Relaxed structures from a DFT study of P on Si's site next to interstitial F in SiGe (F-43m); an ordered alloy

They can include metastable forms, forms that only their symmetry keeps from distorting, and reference structures, such as a clean host or a free molecule. Many lattices were held, and may come from another functional. Learned potentials proposed many of the starting structures, and made any amorphous part.

A supercell with the defect (1 F, 108 Ge, 1 P and 107 Si atoms), relaxed in r2SCAN:
217
Lattice="-0.0001 0 -16.6403 16.6402 0 0.0001 0 -16.6402 0" pbc="T T T"
Ge 2.782 -13.855 -16.631
Ge 13.875 -13.873 -16.635
Ge -0.001 -11.093 -16.638
Ge 2.776 -8.324 -16.638
Ge 5.553 -5.546 -16.631
Ge 8.328 -2.789 -16.634
Ge 13.857 -2.78 -16.638
Ge 0 -0.001 -16.632
Ge 11.093 -0.001 -16.638
F 2.93 -0.146 -16.483
Si 3.999 -1.198 -15.414
Si 12.481 -15.255 -15.254
Si 9.717 -12.47 -15.254
Si 1.387 -9.709 -15.251
Si 6.936 -9.705 -15.253
Si 12.474 -9.701 -15.252
Si 4.16 -6.934 -15.254
Si 9.699 -6.926 -15.252
Si 9.706 -1.387 -15.252
Si 15.254 -1.408 -15.256
Si 1.409 -15.254 -15.22
Si 6.98 -15.235 -15.241
Si 4.165 -12.471 -15.249
Si 15.246 -12.471 -15.249
Si 15.241 -6.946 -15.249
Si 1.355 -4.195 -15.249
Si 12.475 -4.166 -15.249
Si 6.901 -4.126 -15.235
Ge 5.443 -2.681 -13.971
Ge 13.875 -16.638 -13.87
Ge 5.547 -13.872 -13.866
Ge 11.096 -13.867 -13.865
Ge 16.628 -13.864 -13.875
Ge 2.775 -11.093 -13.862
Ge 8.323 -11.094 -13.864
Ge 13.86 -11.087 -13.867
Ge 0.002 -8.323 -13.864
Ge 5.549 -8.32 -13.865
Ge 11.088 -8.315 -13.868
Ge 2.783 -5.546 -13.86
Ge 8.306 -5.533 -13.875
Ge 13.866 -5.549 -13.863
Ge 0.007 -2.773 -13.857
Ge 11.092 -2.774 -13.865
Ge 8.327 -0.005 -13.852
Ge 2.761 -16.622 -13.753
Si 9.713 -15.255 -12.475
Si 15.253 -15.248 -12.478
Si 1.382 -12.482 -12.483
Si 6.933 -12.483 -12.481
Si 12.479 -12.478 -12.479
Si 4.161 -9.705 -12.478
Si 9.705 -9.704 -12.48
Si 15.252 -9.706 -12.479
Si 1.388 -6.933 -12.48
Si 6.932 -6.925 -12.482
Si 12.476 -6.932 -12.479
Si 9.698 -4.157 -12.482
Si 15.254 -4.162 -12.478
Si 4.179 -4.126 -12.512
Si 6.895 -1.403 -12.519
Si 12.484 -1.388 -12.484
Si 4.173 -15.235 -12.434
Si 1.376 -1.394 -12.434
Ge 2.773 -13.851 -11.077
Ge 8.323 -13.868 -11.091
Ge 13.863 -13.867 -11.091
Ge 0.001 -11.094 -11.093
Ge 5.55 -11.094 -11.091
Ge 11.092 -11.091 -11.094
Ge 2.775 -8.32 -11.09
Ge 8.318 -8.316 -11.096
Ge 13.864 -8.319 -11.093
Ge 0.002 -5.549 -11.091
Ge 5.539 -5.533 -11.108
Ge 11.088 -5.544 -11.096
Ge 2.78 -2.789 -11.085
Ge 8.302 -2.764 -11.111
Ge 13.867 -2.775 -11.092
Ge 5.562 -0.005 -11.086
Ge 11.098 -0.001 -11.092
Ge 16.626 0.001 -11.078
Si 1.386 -15.251 -9.704
Si 6.939 -15.255 -9.701
Si 12.479 -15.253 -9.705
Si 4.16 -12.471 -9.697
Si 9.706 -12.478 -9.707
Si 15.253 -12.479 -9.707
Si 1.386 -9.707 -9.704
Si 6.934 -9.704 -9.709
Si 12.479 -9.706 -9.707
Si 4.162 -6.926 -9.715
Si 9.705 -6.932 -9.709
Si 15.252 -6.934 -9.707
Si 1.389 -4.166 -9.702
Si 6.931 -4.157 -9.716
Si 12.476 -4.16 -9.709
Si 4.161 -1.387 -9.708
Si 9.698 -1.388 -9.716
Si 15.244 -1.386 -9.699
Ge 0 -13.865 -8.318
Ge 5.549 -13.867 -8.318
Ge 11.093 -13.865 -8.32
Ge 2.773 -11.092 -8.313
Ge 8.32 -11.091 -8.322
Ge 13.867 -11.093 -8.32
Ge -0.002 -8.319 -8.317
Ge 5.546 -8.315 -8.326
Ge 11.092 -8.319 -8.322
Ge 2.774 -5.552 -8.318
Ge 8.318 -5.544 -8.325
Ge 13.864 -5.547 -8.323
Ge 0 -2.776 -8.322
Ge 5.549 -2.774 -8.322
Ge 11.089 -2.772 -8.324
Ge 2.776 -0.001 -8.321
Ge 8.322 -0.001 -8.315
Ge 13.863 0 -8.317
Si 4.16 -15.255 -6.932
Si 9.709 -15.253 -6.935
Si 15.249 -15.25 -6.936
Si 1.386 -12.485 -6.927
Si 6.934 -12.478 -6.935
Si 12.479 -12.479 -6.934
Si 4.161 -9.701 -6.94
Si 9.707 -9.706 -6.935
Si 15.253 -9.708 -6.933
Si 1.388 -6.934 -6.93
Si 6.934 -6.932 -6.938
Si 12.479 -6.934 -6.935
Si 4.164 -4.166 -6.939
Si 9.704 -4.16 -6.937
Si 15.252 -4.16 -6.937
Si 1.387 -1.388 -6.937
Si 6.93 -1.388 -6.929
Si 12.477 -1.386 -6.936
Ge 5.547 -11.087 -5.553
Ge 2.776 -2.78 -5.556
Ge 11.097 0 -5.551
Ge 16.638 0.001 -5.556
Ge 5.544 -16.638 -5.539
Ge 2.779 -13.873 -5.538
Ge 8.323 -13.867 -5.55
Ge 13.868 -13.864 -5.546
Ge 0.001 -11.095 -5.544
Ge 11.093 -11.093 -5.547
Ge 2.773 -8.325 -5.55
Ge 8.32 -8.319 -5.549
Ge 13.866 -8.322 -5.548
Ge 5.551 -5.549 -5.547
Ge 11.091 -5.547 -5.55
Ge 16.635 -5.546 -5.546
Ge 8.322 -2.775 -5.546
Ge 13.865 -2.778 -5.549
Si 1.372 -15.263 -4.157
Si 6.936 -15.248 -4.161
Si 12.477 -15.25 -4.165
Si 4.165 -12.471 -4.167
Si 9.706 -12.479 -4.161
Si 15.255 -12.48 -4.159
Si 1.388 -9.709 -4.16
Si 6.935 -9.706 -4.162
Si 12.48 -9.708 -4.16
Si 4.164 -6.946 -4.172
Si 9.706 -6.934 -4.162
Si 15.254 -6.936 -4.16
Si 1.399 -4.166 -4.165
Si 6.936 -4.162 -4.159
Si 12.477 -4.16 -4.162
Si 4.158 -1.408 -4.159
Si 9.715 -1.386 -4.17
Si 15.242 -1.372 -4.171
Ge 0.005 -13.861 -2.768
Ge 5.539 -13.864 -2.786
Ge 11.096 -13.865 -2.774
Ge 2.777 -11.093 -2.775
Ge 8.321 -11.093 -2.773
Ge 13.87 -11.095 -2.773
Ge -0.001 -8.325 -2.774
Ge 5.55 -8.323 -2.772
Ge 11.097 -8.318 -2.775
Ge 2.773 -5.572 -2.788
Ge 8.323 -5.549 -2.771
Ge 13.868 -5.546 -2.778
Ge 5.557 -2.773 -2.766
Ge 11.091 -2.776 -2.774
Ge 16.618 -2.783 -2.795
Ge 2.782 -0.001 -2.773
Ge 8.336 0.001 -2.788
Ge 13.858 0.001 -2.776
Si 4.194 -15.254 -1.364
Si 9.71 -15.251 -1.388
Si 15.257 -15.262 -1.401
Si 1.395 -12.475 -1.378
Si 6.931 -12.482 -1.392
Si 12.487 -12.485 -1.388
Si 4.162 -9.709 -1.386
Si 9.71 -9.707 -1.388
Si 15.253 -9.709 -1.385
Si 1.386 -6.943 -1.388
Si 6.933 -6.933 -1.386
Si 12.484 -6.934 -1.386
Si 4.164 -4.195 -1.418
Si 9.712 -4.166 -1.384
Si 15.249 -4.166 -1.373
P 1.361 -1.44 -1.412
Si 6.98 -1.394 -1.397
Si 12.476 -1.388 -1.387
Ge 5.661 -16.622 -0.012
Ge 8.336 -13.851 -0.001
Ge 5.552 -11.093 0.001
Ge 11.101 -11.092 0
Ge 8.324 -8.32 0.002
Ge 13.864 -8.325 0
Ge 11.095 -5.552 0
Ge 16.625 -5.572 0
Ge 2.77 -2.864 -0.004
